Relaxed structures: Pm-3n Nb3Au(100) on C2/m TaSb2(20-1)

4 cells of Nb3Au(100) on 4 of TaSb2(20-1), with [011] along [010]; the film is strained by −0.2% and −1.7% in the plane and +0.9% along its normal. The learned potential PET-MAD placed the film on the substrate, for up to three pairs of terminations. DFT then relaxed up to 6 Å on each side of the interface, with the rest of the substrate held and the rest of the film rigid, and the same atoms of each slab alone.

The interface (20 Au, 60 Nb, 48 Sb and 24 Ta atoms), relaxed in r2SCAN+rVV10:
152
Lattice="-7.3437 0 0 0 -14.4683 0 0 0 40.32" pbc="T T F"
Sb -3.677 -7.962 7.016
Sb -0.006 -7.962 7.016
Sb -5.513 -0.728 7.016
Sb -1.842 -0.728 7.016
Sb -3.676 -12.014 7.264
Sb -0.004 -12.014 7.264
Sb -5.512 -4.779 7.264
Sb -1.84 -4.779 7.264
Ta -5.514 -9.907 8.131
Ta -1.842 -9.907 8.131
Ta -3.678 -2.673 8.131
Ta -0.006 -2.673 8.131
Ta -3.675 -14.312 9.194
Ta -0.004 -14.312 9.194
Ta -5.511 -7.077 9.194
Ta -1.839 -7.077 9.194
Sb -5.513 -12.23 9.74
Sb -1.841 -12.23 9.74
Sb -3.677 -4.996 9.74
Sb -0.005 -4.996 9.74
Sb -3.675 -9.118 10.165
Sb -0.003 -9.118 10.165
Sb -5.51 -1.884 10.165
Sb -1.839 -1.884 10.165
Sb -5.508 -7.261 12.107
Sb -1.836 -7.261 12.107
Sb -3.672 -0.027 12.107
Sb 0 -0.027 12.107
Sb -5.508 -11.389 12.429
Sb -1.836 -11.389 12.429
Sb -3.672 -4.155 12.429
Sb 0 -4.155 12.429
Ta -3.672 -9.311 13.067
Ta 0 -9.311 13.067
Ta -5.508 -2.077 13.067
Ta -1.836 -2.077 13.067
Ta -5.508 -13.666 14.213
Ta -1.836 -13.666 14.213
Ta -3.672 -6.432 14.213
Ta 0 -6.432 14.213
Sb -3.672 -11.588 14.851
Sb 0 -11.588 14.851
Sb -5.508 -4.354 14.851
Sb -1.836 -4.354 14.851
Sb -5.508 -8.482 15.173
Sb -1.836 -8.482 15.173
Sb -3.672 -1.248 15.173
Sb 0 -1.248 15.173
Sb -5.459 -13.892 17.095
Sb -1.887 -13.893 17.101
Sb -0.032 -6.696 17.138
Sb -3.67 -6.608 17.152
Sb -0.028 -10.68 17.512
Sb -3.659 -10.766 17.55
Sb -5.557 -3.51 17.56
Sb -1.855 -3.519 17.608
Ta -5.484 -8.667 18.134
Ta -7.341 -1.407 18.103
Ta -1.897 -8.655 18.217
Ta -3.701 -1.43 18.237
Ta -7.328 -13.017 19.027
Ta -3.68 -13.047 19.218
Ta -5.697 -5.79 19.24
Ta -1.697 -5.791 19.294
Sb -5.489 -11.018 20.072
Sb -3.738 -3.994 20.115
Sb -1.751 -11.165 20.241
Sb -3.722 -7.503 20.154
Sb -0.09 -3.409 20.205
Sb -1.712 -0.398 20.205
Sb -7.34 -8.09 20.292
Sb -5.598 -0.437 20.27
Nb -3.578 -9.677 21.712
Nb -7.111 -5.675 21.655
Nb -3.587 -1.785 21.7
Nb -7.214 -12.854 21.762
Nb -2.576 -4.72 22.717
Nb -4.502 -6.554 22.79
Nb -0.862 -10.204 22.913
Nb -4.516 -13.804 23.028
Au -1.79 -7.474 22.981
Au -5.312 -3.815 23.023
Nb -6.25 -1.101 23.027
Au -1.666 -0.24 23.018
Nb -2.639 -11.977 23.068
Au -5.473 -11.073 23.056
Nb -6.363 -8.29 23.098
Nb -0.784 -2.975 23.077
Nb -7.259 -12.893 24.325
Nb -3.616 -9.246 24.267
Nb -7.258 -5.618 24.254
Nb -3.537 -1.99 24.287
Nb -2.653 -6.544 25.523
Nb -2.657 -13.77 25.573
Nb -4.495 -11.963 25.609
Au -1.734 -11.011 25.575
Nb -6.326 -10.121 25.601
Nb -0.789 -8.319 25.567
Au -5.367 -7.387 25.587
Nb -4.491 -4.723 25.555
Au -1.795 -3.859 25.581
Nb -6.374 -2.948 25.563
Nb -0.83 -1.125 25.637
Au -5.406 -0.227 25.615
Nb -3.581 -9.243 26.927
Nb -7.258 -5.625 26.911
Nb -3.567 -2.003 26.925
Nb -7.258 -12.855 26.954
Nb -4.494 -13.769 28.19
Nb -2.668 -11.938 28.192
Au -5.418 -11.046 28.193
Nb -0.823 -10.152 28.19
Nb -6.34 -8.321 28.192
Au -1.746 -7.429 28.193
Nb -4.494 -6.535 28.19
Nb -2.668 -4.704 28.192
Au -5.418 -3.812 28.193
Nb -0.823 -2.918 28.19
Nb -6.34 -1.087 28.192
Au -1.746 -0.195 28.193
Nb -7.252 -12.855 29.545
Nb -3.581 -9.238 29.545
Nb -7.252 -5.621 29.545
Nb -3.581 -2.004 29.545
Au -1.744 -11.049 30.739
Au -5.415 -7.432 30.739
Au -1.744 -3.815 30.739
Au -5.415 -0.198 30.739
Nb -2.673 -13.768 30.813
Nb -4.493 -11.941 30.812
Nb -6.345 -10.151 30.813
Nb -0.822 -8.325 30.812
Nb -2.673 -6.534 30.813
Nb -4.493 -4.707 30.812
Nb -6.345 -2.917 30.813
Nb -0.822 -1.09 30.812
Nb -7.251 -12.857 32.222
Nb -3.579 -9.24 32.222
Nb -7.251 -5.623 32.222
Nb -3.579 -2.006 32.222
Nb -4.539 -13.805 33.258
Nb -2.618 -11.912 33.256
Nb -0.867 -10.188 33.258
Nb -6.29 -8.295 33.256
Nb -4.539 -6.571 33.258
Nb -2.618 -4.678 33.256
Nb -0.867 -2.954 33.258
Nb -6.29 -1.061 33.256
Au -5.413 -11.051 33.389
Au -1.741 -7.434 33.389
Au -5.413 -3.817 33.389
Au -1.741 -0.2 33.389

The strained slab of Pm-3n Nb3Au(100) alone (20 Au and 60 Nb atoms), relaxed in r2SCAN+rVV10:
80
Lattice="-7.3437 0 0 0 -14.4683 0 0 0 25.6" pbc="T T F"
Nb -7.285 -12.869 6.982
Nb -3.613 -9.252 6.982
Nb -7.285 -5.635 6.982
Nb -3.613 -2.018 6.982
Au -5.448 -11.061 7.926
Au -1.776 -7.444 7.926
Au -5.448 -3.827 7.926
Au -1.776 -0.21 7.926
Nb -4.566 -13.819 8.244
Nb -2.661 -11.921 8.243
Nb -0.894 -10.202 8.244
Nb -6.332 -8.304 8.243
Nb -4.566 -6.585 8.244
Nb -2.661 -4.687 8.243
Nb -0.894 -2.968 8.244
Nb -6.332 -1.07 8.243
Nb -7.285 -12.87 9.45
Nb -3.613 -9.253 9.45
Nb -7.285 -5.636 9.45
Nb -3.613 -2.019 9.45
Nb -2.7 -13.777 10.7
Nb -4.527 -11.963 10.704
Nb -6.372 -10.159 10.7
Nb -0.855 -8.346 10.704
Nb -2.7 -6.542 10.7
Nb -4.527 -4.729 10.704
Nb -6.372 -2.925 10.7
Nb -0.855 -1.112 10.704
Au -1.778 -11.062 10.828
Au -5.45 -7.445 10.828
Au -1.778 -3.827 10.828
Au -5.45 -0.21 10.828
Nb -7.286 -12.869 12.129
Nb -3.614 -9.252 12.129
Nb -7.286 -5.635 12.129
Nb -3.614 -2.018 12.129
Nb -4.527 -13.784 13.37
Nb -2.701 -11.953 13.372
Au -5.45 -11.061 13.373
Nb -0.855 -10.166 13.37
Nb -6.373 -8.335 13.372
Au -1.778 -7.444 13.373
Nb -4.527 -6.549 13.37
Nb -2.701 -4.718 13.372
Au -5.45 -3.827 13.373
Nb -0.855 -2.932 13.37
Nb -6.373 -1.101 13.372
Au -1.778 -0.21 13.373
Nb -7.285 -12.87 14.724
Nb -3.613 -9.253 14.724
Nb -7.285 -5.636 14.724
Nb -3.613 -2.019 14.724
Au -1.776 -11.063 15.919
Au -5.448 -7.446 15.919
Au -1.776 -3.829 15.919
Au -5.448 -0.212 15.919
Nb -2.706 -13.783 15.993
Nb -4.526 -11.956 15.992
Nb -6.378 -10.166 15.993
Nb -0.854 -8.339 15.992
Nb -2.706 -6.549 15.993
Nb -4.526 -4.722 15.992
Nb -6.378 -2.932 15.993
Nb -0.854 -1.105 15.992
Nb -7.283 -12.872 17.402
Nb -3.611 -9.255 17.402
Nb -7.283 -5.638 17.402
Nb -3.611 -2.021 17.402
Nb -4.571 -13.819 18.437
Nb -2.651 -11.927 18.436
Nb -0.9 -10.202 18.437
Nb -6.322 -8.309 18.436
Nb -4.571 -6.585 18.437
Nb -2.651 -4.692 18.436
Nb -0.9 -2.968 18.437
Nb -6.322 -1.075 18.436
Au -5.446 -11.066 18.568
Au -1.774 -7.448 18.568
Au -5.446 -3.831 18.568
Au -1.774 -0.214 18.568

The interface (20 Au, 60 Nb, 48 Sb and 24 Ta atoms), relaxed in r2SCAN+rVV10:
152
Lattice="-7.3437 0 0 0 -14.4683 0 0 0 40.32" pbc="T T F"
Sb -3.677 -7.962 6.74
Sb -0.006 -7.962 6.74
Sb -5.513 -0.728 6.74
Sb -1.842 -0.728 6.74
Sb -3.676 -12.014 6.989
Sb -0.004 -12.014 6.989
Sb -5.512 -4.779 6.989
Sb -1.84 -4.779 6.989
Ta -5.514 -9.907 7.855
Ta -1.842 -9.907 7.855
Ta -3.678 -2.673 7.855
Ta -0.006 -2.673 7.855
Ta -3.675 -14.312 8.918
Ta -0.004 -14.312 8.918
Ta -5.511 -7.077 8.918
Ta -1.839 -7.077 8.918
Sb -5.513 -12.23 9.464
Sb -1.841 -12.23 9.464
Sb -3.677 -4.996 9.464
Sb -0.005 -4.996 9.464
Sb -3.675 -9.118 9.889
Sb -0.003 -9.118 9.889
Sb -5.51 -1.884 9.889
Sb -1.839 -1.884 9.889
Sb -5.508 -7.261 11.832
Sb -1.836 -7.261 11.832
Sb -3.672 -0.027 11.832
Sb 0 -0.027 11.832
Sb -5.508 -11.389 12.154
Sb -1.836 -11.389 12.154
Sb -3.672 -4.155 12.154
Sb 0 -4.155 12.154
Ta -3.672 -9.311 12.791
Ta 0 -9.311 12.791
Ta -5.508 -2.077 12.791
Ta -1.836 -2.077 12.791
Ta -5.508 -13.666 13.938
Ta -1.836 -13.666 13.938
Ta -3.672 -6.432 13.938
Ta 0 -6.432 13.938
Sb -3.672 -11.588 14.576
Sb 0 -11.588 14.576
Sb -5.508 -4.354 14.576
Sb -1.836 -4.354 14.576
Sb -5.508 -8.482 14.898
Sb -1.836 -8.482 14.898
Sb -3.672 -1.248 14.898
Sb 0 -1.248 14.898
Sb -3.648 -6.636 16.841
Sb -5.586 -13.839 16.882
Sb -1.843 -13.843 16.873
Sb -7.285 -6.593 16.874
Sb -3.602 -10.77 17.283
Sb -0.11 -10.811 17.317
Sb -1.899 -3.53 17.309
Sb -5.402 -3.575 17.373
Ta -5.544 -8.711 17.779
Ta -1.75 -8.618 17.763
Ta -3.742 -1.367 17.765
Ta -7.321 -1.473 17.854
Ta -3.791 -13.08 18.983
Ta -0.066 -13.065 19.035
Ta -5.338 -5.946 19.031
Ta -1.815 -5.921 18.95
Sb -5.608 -10.871 19.672
Sb -3.617 -8.134 19.716
Sb -7.268 -3.922 19.684
Sb -1.918 -0.674 19.775
Sb -7.266 -7.866 20.022
Sb -5.576 -0.604 20.034
Sb -2.102 -11.44 20.447
Sb -3.458 -4.277 20.453
Nb -5.415 -12.471 21.911
Nb -1.861 -8.825 21.937
Nb -3.546 -14.082 21.979
Au -1.091 -5.989 22.006
Nb -5.707 -5.154 21.955
Au -4.646 -2.367 22.048
Au -0.76 -13.332 22.087
Nb -7.293 -10.588 22.113
Nb -3.781 -6.844 22.112
Au -4.622 -9.643 22.229
Nb -0.08 -3.277 22.362
Nb -1.881 -1.554 22.409
Nb -2.733 -11.506 23.338
Nb -6.559 -7.796 23.259
Nb -6.393 -0.631 23.3
Nb -2.834 -4.179 23.352
Au -4.62 -13.25 24.599
Au -0.979 -9.643 24.635
Nb -1.903 -6.951 24.575
Au -4.694 -6.026 24.64
Nb -0.088 -5.135 24.644
Nb -5.552 -3.329 24.639
Nb -1.853 -14.139 24.666
Nb -0.011 -12.342 24.654
Nb -5.559 -10.538 24.675
Nb -3.702 -8.739 24.677
Nb -3.71 -1.498 24.679
Au -0.947 -2.401 24.836
Nb -6.476 -7.853 25.936
Nb -2.81 -11.461 25.96
Nb -2.829 -4.252 25.988
Nb -6.439 -0.578 25.971
Nb -3.716 -14.16 27.267
Au -0.968 -13.264 27.264
Nb -5.559 -12.374 27.263
Nb -0.044 -10.543 27.267
Au -4.64 -9.647 27.264
Nb -1.888 -8.757 27.263
Nb -3.716 -6.926 27.267
Au -0.968 -6.03 27.264
Nb -5.559 -5.14 27.263
Nb -0.044 -3.309 27.267
Au -4.64 -2.413 27.264
Nb -1.888 -1.523 27.263
Nb -2.805 -11.459 28.578
Nb -6.477 -7.842 28.578
Nb -2.805 -4.225 28.578
Nb -6.477 -0.608 28.578
Au -4.637 -13.269 29.845
Au -0.965 -9.652 29.845
Au -4.637 -6.035 29.845
Au -0.965 -2.418 29.845
Nb -1.884 -14.16 29.91
Nb -0.042 -12.372 29.91
Nb -5.556 -10.543 29.91
Nb -3.714 -8.755 29.91
Nb -1.884 -6.926 29.91
Nb -0.042 -5.138 29.91
Nb -5.556 -3.309 29.91
Nb -3.714 -1.521 29.91
Nb -2.799 -11.461 31.207
Nb -6.471 -7.844 31.207
Nb -2.799 -4.227 31.207
Nb -6.471 -0.61 31.207
Nb -3.738 -14.143 32.407
Nb -5.535 -12.395 32.411
Nb -0.066 -10.526 32.407
Nb -1.863 -8.778 32.411
Nb -3.738 -6.909 32.407
Nb -5.535 -5.16 32.411
Nb -0.066 -3.292 32.407
Nb -1.863 -1.544 32.411
Au -0.961 -13.271 32.598
Au -4.633 -9.654 32.598
Au -0.961 -6.037 32.598
Au -4.633 -2.42 32.598
Nb -2.803 -11.468 33.632
Nb -6.475 -7.851 33.632
Nb -2.803 -4.234 33.632
Nb -6.475 -0.617 33.632

The strained slab of Pm-3n Nb3Au(100) alone (20 Au and 60 Nb atoms), relaxed in r2SCAN+rVV10:
80
Lattice="-7.3437 0 0 0 -14.4683 0 0 0 25.6" pbc="T T F"
Au -0.974 -13.26 7.011
Au -4.645 -9.642 7.011
Au -0.974 -6.025 7.011
Au -4.645 -2.408 7.011
Nb -3.747 -14.165 7.17
Nb -5.544 -12.353 7.17
Nb -0.075 -10.548 7.17
Nb -1.872 -8.736 7.17
Nb -3.747 -6.931 7.17
Nb -5.544 -5.119 7.17
Nb -0.075 -3.314 7.17
Nb -1.872 -1.502 7.17
Nb -2.809 -11.45 8.244
Nb -6.481 -7.833 8.244
Nb -2.809 -4.216 8.244
Nb -6.481 -0.599 8.244
Nb -1.91 -14.168 9.6
Nb -0.037 -12.35 9.6
Nb -5.582 -10.551 9.6
Nb -3.708 -8.733 9.6
Nb -1.91 -6.934 9.6
Nb -0.037 -5.116 9.6
Nb -5.582 -3.317 9.6
Nb -3.708 -1.499 9.6
Au -4.645 -13.259 9.679
Au -0.973 -9.642 9.679
Au -4.645 -6.025 9.679
Au -0.973 -2.408 9.679
Nb -2.811 -11.448 10.927
Nb -6.483 -7.831 10.927
Nb -2.811 -4.214 10.927
Nb -6.483 -0.597 10.927
Nb -3.724 -14.152 12.216
Au -0.977 -13.256 12.213
Nb -5.568 -12.366 12.212
Nb -0.053 -10.535 12.216
Au -4.649 -9.639 12.213
Nb -1.896 -8.749 12.212
Nb -3.724 -6.918 12.216
Au -0.977 -6.022 12.213
Nb -5.568 -5.132 12.212
Nb -0.053 -3.3 12.216
Au -4.649 -2.405 12.213
Nb -1.896 -1.515 12.212
Nb -2.814 -11.451 13.526
Nb -6.486 -7.834 13.526
Nb -2.814 -4.217 13.526
Nb -6.486 -0.6 13.526
Au -4.645 -13.261 14.794
Au -0.974 -9.644 14.794
Au -4.645 -6.027 14.794
Au -0.974 -2.41 14.794
Nb -1.893 -14.152 14.859
Nb -0.051 -12.364 14.859
Nb -5.565 -10.535 14.859
Nb -3.723 -8.747 14.859
Nb -1.893 -6.918 14.859
Nb -0.051 -5.13 14.859
Nb -5.565 -3.301 14.859
Nb -3.723 -1.513 14.859
Nb -2.808 -11.453 16.156
Nb -6.48 -7.835 16.156
Nb -2.808 -4.218 16.156
Nb -6.48 -0.601 16.156
Nb -3.747 -14.135 17.356
Nb -5.544 -12.386 17.36
Nb -0.075 -10.518 17.356
Nb -1.872 -8.769 17.36
Nb -3.747 -6.901 17.356
Nb -5.544 -5.152 17.36
Nb -0.075 -3.283 17.356
Nb -1.872 -1.535 17.36
Au -0.97 -13.263 17.546
Au -4.642 -9.646 17.546
Au -0.97 -6.029 17.546
Au -4.642 -2.412 17.546
Nb -2.812 -11.46 18.581
Nb -6.484 -7.843 18.581
Nb -2.812 -4.226 18.581
Nb -6.484 -0.608 18.581
